Relaxed structures: Pnma YScO3(110) on Pbcn BiVO4(010)

1 cell of YScO3(110) on 2 of BiVO4(010), with [001] along [001]; the film is strained by +2.9% and −3.0% in the plane and +0.4% along its normal. The learned potential PET-MAD placed the film on the substrate, for up to three pairs of terminations. DFT then relaxed up to 6 Å on each side of the interface, with the rest of the substrate held and the rest of the film rigid, and the same atoms of each slab alone.

The interface (16 Bi, 112 O, 16 Sc, 16 V and 16 Y atoms), relaxed in r2SCAN+rVV10:
176
Lattice="0 5.2567 0 -10.0275 0 0 0 0 56" pbc="T T F"
O -6.762 0.197 6.91
O -1.748 0.197 6.91
O -8.287 2.43 6.917
O -3.273 2.43 6.917
V -7.521 1.311 7.866
V -2.508 1.311 7.866
Bi -10.027 3.939 7.885
Bi -5.013 3.939 7.885
O -8.797 0.415 8.784
O -3.784 0.415 8.784
O -6.24 2.207 8.779
O -1.226 2.207 8.779
O -8.829 3.08 9.63
O -3.815 3.08 9.63
O -6.212 4.799 9.627
O -1.198 4.799 9.627
V -7.521 3.944 10.467
V -2.508 3.944 10.467
Bi -5.014 1.316 10.577
Bi 0 1.316 10.577
O -6.806 2.84 11.5
O -1.792 2.84 11.5
O -8.235 5.048 11.502
O -3.222 5.048 11.502
O -5.751 0.214 12.857
O -0.737 0.214 12.857
O -9.29 2.415 12.857
O -4.276 2.415 12.857
Bi -7.521 3.942 13.752
Bi -2.507 3.942 13.752
V -5.014 1.314 13.904
V 0 1.314 13.904
O -8.749 0.438 14.76
O -3.735 0.438 14.76
O -6.293 2.19 14.76
O -1.279 2.19 14.76
O -8.749 3.066 15.569
O -3.735 3.066 15.569
O -6.293 4.819 15.569
O -1.279 4.819 15.569
V -5.014 3.942 16.425
V 0 3.942 16.425
Bi -7.521 1.314 16.577
Bi -2.507 1.314 16.577
O -5.751 2.842 17.472
O -0.737 2.842 17.472
O -9.29 5.043 17.472
O -4.276 5.043 17.472
O -6.783 0.214 18.819
O -1.769 0.214 18.819
O -8.258 2.415 18.819
O -3.244 2.415 18.819
Bi -5.014 3.942 19.714
Bi 0 3.942 19.714
V -7.521 1.314 19.866
V -2.507 1.314 19.866
O -8.799 0.438 20.722
O -3.786 0.438 20.722
O -6.242 2.19 20.722
O -1.228 2.19 20.722
O -8.799 3.066 21.532
O -3.786 3.066 21.532
O -6.242 4.819 21.532
O -1.228 4.819 21.532
V -7.521 3.942 22.387
V -2.507 3.942 22.387
Bi -5.014 1.314 22.54
Bi 0 1.314 22.54
O -6.783 2.842 23.435
O -1.769 2.842 23.435
O -8.258 5.043 23.435
O -3.244 5.043 23.435
O -0.775 0.26 24.639
O -5.646 0.103 24.715
O -9.159 2.387 24.893
O -4.38 2.463 24.852
Bi -7.535 3.775 25.588
Bi -2.728 3.754 25.681
V -5.09 1.216 25.836
V -0.057 1.234 25.79
O -6.583 1.934 26.493
O -3.723 0.522 26.646
O -1.339 2.112 26.596
O -9.078 0.203 26.719
O -6.035 4.58 27.426
O -3.699 3.14 27.563
O -8.894 2.772 28.321
Bi -7.588 1.085 28.578
Bi -2.659 1.575 28.556
V -5.138 3.908 28.688
O -5.549 2.173 28.96
O -1.181 3.975 29.104
O -3.954 5.072 29.343
V -9.876 3.253 29.719
O -6.219 4.401 30.043
O -0.36 1.808 30.608
O -8.865 4.364 30.597
O -7.49 1.654 30.728
O -3.309 2.227 30.763
Y -5.241 0.99 30.895
Sc -7.202 3.447 31.601
Sc -2.044 0.88 31.685
Y -8.974 0.758 32.291
O -0.971 4.624 32.258
O -3.899 0.175 32.499
O -5.569 2.549 32.624
O -6.884 5.112 32.823
O -8.604 2.834 33.038
Y -3.474 3.355 32.987
O -1.6 1.956 33.29
Sc -5.44 0.91 33.938
Sc -0.392 3.58 33.885
O -9.263 5.181 34.459
Y -7.323 3.7 34.75
O -2.282 4.211 34.798
O -3.93 1.907 34.964
O -5.243 4.553 35.166
O -6.883 1.596 35.308
Y -1.858 1.055 35.38
O -9.896 2.542 35.645
Sc -8.755 0.921 36.211
Sc -3.741 3.549 36.209
O -7.628 4.542 36.789
Y -5.602 0.784 37.047
O -0.57 0.249 37.109
O -2.234 2.567 37.304
O -3.511 5.191 37.433
O -5.196 2.874 37.631
Y -0.144 3.422 37.691
O -8.173 1.918 37.958
Sc -2.014 0.921 38.532
Sc -7.029 3.547 38.531
O -5.881 5.177 39.107
Y -3.889 3.678 39.372
O -8.863 4.22 39.434
O -0.518 1.906 39.633
O -1.798 4.532 39.759
Y -8.455 1.055 40.017
O -3.461 1.591 39.958
O -6.432 2.554 40.276
Sc -5.303 0.921 40.855
Sc -0.29 3.549 40.853
O -4.177 4.542 41.433
Y -2.15 0.784 41.691
O -7.146 0.249 41.754
O -8.81 2.567 41.948
O -0.06 5.191 42.077
O -1.744 2.874 42.275
Y -6.72 3.422 42.335
O -4.722 1.918 42.602
Sc -8.59 0.921 43.176
Sc -3.577 3.547 43.175
O -2.431 5.193 43.778
Y -0.482 3.718 44.011
O -5.427 4.19 44.078
O -7.068 1.875 44.171
O -8.402 4.513 44.409
Y -4.978 1.024 44.639
O -0.022 1.648 44.695
O -3.041 2.563 44.877
Sc -6.891 3.442 45.423
Sc -1.887 1.031 45.595
O -0.695 4.627 46.118
O -3.669 0.3 46.391
Y -8.689 0.588 46.419
O -5.448 2.409 46.489
O -6.649 5.061 46.657
O -8.345 2.687 46.872
Y -3.538 3.477 46.925
O -1.711 2.228 47.358
Sc -0.099 3.403 47.553
Sc -5.299 0.765 47.861
O -8.986 4.735 48.395
Y -6.946 3.541 48.566
O -4.839 4.213 48.581
O -6.536 1.566 49.089

The strained slab of Pnma YScO3(110) alone (48 O, 16 Sc and 16 Y atoms), relaxed in r2SCAN+rVV10:
80
Lattice="0 5.2567 0 -10.0275 0 0 0 0 32" pbc="T T F"
O -5.793 4.187 6.619
Y -5.386 0.91 7.115
O -7.487 1.573 7.115
O -3.358 2.101 7.311
Sc -7.032 3.384 7.837
Sc -2.218 0.765 8.144
O -0.603 4.853 8.341
O -3.985 0.048 8.827
Y -8.795 0.836 8.765
O -5.682 2.419 9.041
O -6.887 5.021 9.207
O -8.668 2.922 9.292
Y -3.647 3.208 9.287
O -1.623 1.992 9.579
Sc -0.424 3.654 10.094
Sc -5.442 0.8 10.267
O -9.3 5.188 10.813
O -2.284 4.269 10.998
Y -7.367 3.643 11.059
O -3.931 1.868 11.295
O -5.268 4.485 11.519
O -6.909 1.548 11.61
Y -1.82 1.081 11.689
O -9.882 2.568 11.905
Sc -8.75 0.917 12.519
Sc -3.736 3.545 12.517
O -7.623 4.538 13.097
O -0.565 0.244 13.417
Y -5.597 0.78 13.355
O -2.229 2.563 13.612
O -3.506 5.187 13.741
O -5.191 2.87 13.939
Y -0.139 3.418 13.998
O -8.168 1.914 14.266
Sc -2.01 0.917 14.84
Sc -7.024 3.543 14.839
O -5.876 5.172 15.415
Y -3.884 3.674 15.68
O -8.858 4.215 15.742
O -0.513 1.901 15.941
O -1.793 4.527 16.067
Y -8.45 1.05 16.325
O -3.456 1.587 16.266
O -6.427 2.55 16.584
Sc -5.298 0.917 17.163
Sc -0.285 3.545 17.161
O -4.172 4.538 17.741
Y -2.145 0.78 17.999
O -7.141 0.244 18.061
O -8.806 2.563 18.256
O -0.055 5.187 18.385
O -1.74 2.87 18.583
Y -6.715 3.418 18.643
O -4.717 1.914 18.91
Sc -8.586 0.917 19.484
Sc -3.572 3.543 19.483
O -2.426 5.189 20.086
Y -0.477 3.714 20.319
O -5.422 4.186 20.386
O -7.063 1.871 20.479
O -8.397 4.509 20.717
Y -4.973 1.019 20.947
O -0.017 1.644 21.003
O -3.036 2.559 21.185
Sc -6.886 3.438 21.731
Sc -1.882 1.027 21.903
O -0.69 4.623 22.426
O -3.664 0.296 22.699
Y -8.684 0.584 22.727
O -5.443 2.404 22.797
O -6.644 5.057 22.965
O -8.34 2.682 23.18
Y -3.534 3.472 23.233
O -1.706 2.224 23.666
Sc -0.095 3.398 23.861
Sc -5.294 0.76 24.169
O -8.981 4.731 24.703
Y -6.941 3.536 24.874
O -4.834 4.209 24.889
O -6.531 1.561 25.396

The interface (16 Bi, 112 O, 16 Sc, 16 V and 16 Y atoms), relaxed in r2SCAN+rVV10:
176
Lattice="0 5.2567 0 -10.0275 0 0 0 0 56" pbc="T T F"
O -6.762 0.197 6.961
O -1.748 0.197 6.961
O -8.287 2.43 6.967
O -3.273 2.43 6.967
V -7.521 1.311 7.917
V -2.508 1.311 7.917
Bi -10.027 3.939 7.936
Bi -5.013 3.939 7.936
O -8.797 0.415 8.835
O -3.784 0.415 8.835
O -6.24 2.207 8.829
O -1.226 2.207 8.829
O -8.829 3.08 9.681
O -3.815 3.08 9.681
O -6.212 4.799 9.678
O -1.198 4.799 9.678
V -7.521 3.944 10.518
V -2.508 3.944 10.518
Bi -5.014 1.316 10.628
Bi 0 1.316 10.628
O -6.806 2.84 11.551
O -1.792 2.84 11.551
O -8.235 5.048 11.552
O -3.222 5.048 11.552
O -5.751 0.214 12.907
O -0.737 0.214 12.907
O -9.29 2.415 12.907
O -4.276 2.415 12.907
Bi -7.521 3.942 13.802
Bi -2.507 3.942 13.802
V -5.014 1.314 13.955
V 0 1.314 13.955
O -8.749 0.438 14.81
O -3.735 0.438 14.81
O -6.293 2.19 14.81
O -1.279 2.19 14.81
O -8.749 3.066 15.62
O -3.735 3.066 15.62
O -6.293 4.819 15.62
O -1.279 4.819 15.62
V -5.014 3.942 16.475
V 0 3.942 16.475
Bi -7.521 1.314 16.628
Bi -2.507 1.314 16.628
O -5.751 2.842 17.523
O -0.737 2.842 17.523
O -9.29 5.043 17.523
O -4.276 5.043 17.523
O -6.783 0.214 18.87
O -1.769 0.214 18.87
O -8.258 2.415 18.87
O -3.244 2.415 18.87
Bi -5.014 3.942 19.765
Bi 0 3.942 19.765
V -7.521 1.314 19.917
V -2.507 1.314 19.917
O -8.799 0.438 20.773
O -3.786 0.438 20.773
O -6.242 2.19 20.773
O -1.228 2.19 20.773
O -8.799 3.066 21.582
O -3.786 3.066 21.582
O -6.242 4.819 21.582
O -1.228 4.819 21.582
V -7.521 3.942 22.438
V -2.507 3.942 22.438
Bi -5.014 1.314 22.59
Bi 0 1.314 22.59
O -6.783 2.842 23.485
O -1.769 2.842 23.485
O -8.258 5.043 23.485
O -3.244 5.043 23.485
O -0.734 0.204 24.794
O -9.318 2.429 24.755
O -5.777 0.25 24.895
O -4.247 2.449 24.862
Bi -2.511 3.934 25.662
V -9.982 1.309 25.811
Bi -7.469 4.012 25.767
V -5.005 1.358 25.914
O -8.688 0.463 26.564
O -1.343 2.132 26.673
O -3.727 0.448 26.768
O -6.173 2.211 26.811
O -8.861 3.083 27.385
O -1.289 4.74 27.516
O -3.7 3.097 27.732
O -6.228 4.735 27.777
V -0.038 3.824 28.332
Bi -2.454 1.301 28.392
V -4.956 3.947 28.642
Bi -7.401 1.435 28.97
O -9.236 5.047 29.215
O -0.687 2.577 29.3
O -4.173 5.047 29.693
O -5.659 2.909 29.797
O -6.723 0.373 30.729
O -8.421 2.354 30.742
Y -8.571 4.45 31.213
O -0.784 4.036 31.412
Sc -5.079 4.736 31.641
Sc -0.349 2.122 31.711
O -1.984 1.455 32.631
Y -7.11 1.831 32.639
O -9.111 0.646 32.675
O -5.031 1.036 32.908
O -6.761 4.019 32.858
O -3.788 3.899 32.972
Y -1.62 4.64 33.258
O -9.472 3.108 33.434
Sc -3.5 2.095 33.887
Sc -8.527 4.72 34.259
O -7.226 0.959 34.678
Y -5.257 4.819 34.839
O -0.296 0.077 35.058
O -1.975 3.045 35.106
O -3.236 0.466 35.254
O -4.965 2.715 35.422
Y -9.961 2.201 35.525
O -7.948 3.612 35.828
Sc -6.787 2.025 36.37
Sc -1.774 4.653 36.369
O -5.661 0.39 36.949
Y -3.634 1.888 37.207
O -8.63 1.353 37.269
O -0.267 3.671 37.464
O -1.544 1.039 37.593
O -3.228 3.978 37.791
Y -8.204 4.526 37.85
O -6.206 3.022 38.118
Sc -0.047 2.025 38.692
Sc -5.061 4.651 38.691
O -3.913 1.024 39.267
Y -1.921 4.782 39.532
O -6.895 0.067 39.594
O -8.578 3.01 39.793
O -9.857 0.379 39.919
O -1.493 2.695 40.118
Y -6.488 2.159 40.177
O -4.465 3.658 40.435
Sc -3.336 2.025 41.015
Sc -8.35 4.653 41.013
O -2.209 0.39 41.593
O -5.178 1.353 41.913
Y -0.183 1.888 41.851
O -6.843 3.671 42.108
O -8.12 1.039 42.237
O -9.804 3.978 42.435
Y -4.752 4.526 42.495
O -2.754 3.022 42.762
Sc -6.623 2.025 43.336
Sc -1.61 4.651 43.335
O -0.458 1.002 43.874
Y -8.456 4.786 44.14
O -3.456 0.074 44.236
O -5.161 3.083 44.419
O -6.418 0.403 44.566
O -8.115 2.687 44.72
Y -3.134 2.166 44.776
O -1.088 3.613 45.053
Sc -9.949 2.028 45.537
Sc -4.95 4.703 45.778
O -8.867 0.382 46.176
Y -6.832 1.983 46.533
O -1.772 1.286 46.6
O -3.361 3.669 46.724
O -4.72 1.228 46.766
O -6.467 4.05 47.04
Y -1.253 4.424 47.16
O -9.389 3.076 47.259
Sc -3.191 2.074 47.827
Sc -8.178 4.797 47.842
O -7.647 1.353 48.522
O -1.76 2.837 48.936
O -9.976 5.169 48.872
Y -9.771 1.988 49.067

The strained slab of Pnma YScO3(110) alone (48 O, 16 Sc and 16 Y atoms), relaxed in r2SCAN+rVV10:
80
Lattice="0 5.2567 0 -10.0275 0 0 0 0 32" pbc="T T F"
Y -8.663 4.599 6.795
O -6.652 0.198 6.915
O -8.462 2.527 6.974
O -0.765 3.965 7.329
Sc -0.233 2.156 8.013
Sc -5.224 4.697 8.034
O -9.057 0.444 8.595
Y -7.168 1.789 8.698
O -1.949 1.414 8.802
O -5.066 1.034 9.137
O -3.696 3.857 9.088
O -6.65 3.916 9.246
Y -1.577 4.602 9.324
O -9.567 3.004 9.674
Sc -3.467 2.07 10.067
Sc -8.492 4.651 10.318
O -7.33 0.984 10.799
O -0.297 0.054 11.13
Y -5.281 4.792 11.076
O -1.995 3.026 11.281
O -3.249 0.449 11.427
O -4.954 2.696 11.61
Y -9.982 2.154 11.719
O -7.941 3.631 11.974
Sc -6.797 2.023 12.516
Sc -1.784 4.651 12.515
O -5.671 0.387 13.095
O -8.64 1.35 13.415
Y -3.644 1.886 13.353
O -0.277 3.669 13.61
O -1.554 1.036 13.738
O -3.239 3.976 13.937
Y -8.214 4.524 13.996
O -6.216 3.02 14.264
Sc -0.057 2.023 14.838
Sc -5.071 4.649 14.836
O -3.924 1.022 15.412
O -6.905 0.065 15.74
Y -1.932 4.779 15.677
O -8.588 3.007 15.938
O -9.868 0.377 16.064
Y -6.498 2.156 16.323
O -1.503 2.693 16.263
O -4.475 3.656 16.581
Sc -3.346 2.023 17.16
Sc -8.36 4.651 17.159
O -2.22 0.387 17.739
Y -0.193 1.886 17.997
O -5.189 1.35 18.059
O -6.853 3.669 18.254
O -8.13 1.036 18.382
O -9.815 3.976 18.581
Y -4.762 4.524 18.64
O -2.764 3.02 18.908
Sc -6.633 2.023 19.482
Sc -1.62 4.649 19.48
O -0.468 0.999 20.02
Y -8.466 4.784 20.286
O -3.466 0.071 20.382
O -5.171 3.081 20.564
O -6.428 0.401 20.712
Y -3.144 2.164 20.922
O -8.125 2.685 20.866
O -1.098 3.611 21.199
Sc -9.96 2.026 21.683
Sc -4.961 4.701 21.924
O -8.878 0.38 22.322
O -1.782 1.284 22.745
Y -6.842 1.981 22.679
O -4.73 1.225 22.911
O -3.371 3.667 22.87
O -6.477 4.048 23.185
Y -1.264 4.422 23.306
O -9.399 3.074 23.405
Sc -3.201 2.071 23.972
Sc -8.188 4.795 23.987
O -7.657 1.351 24.667
O -9.986 5.167 25.017
O -1.77 2.835 25.081
Y -9.782 1.986 25.212
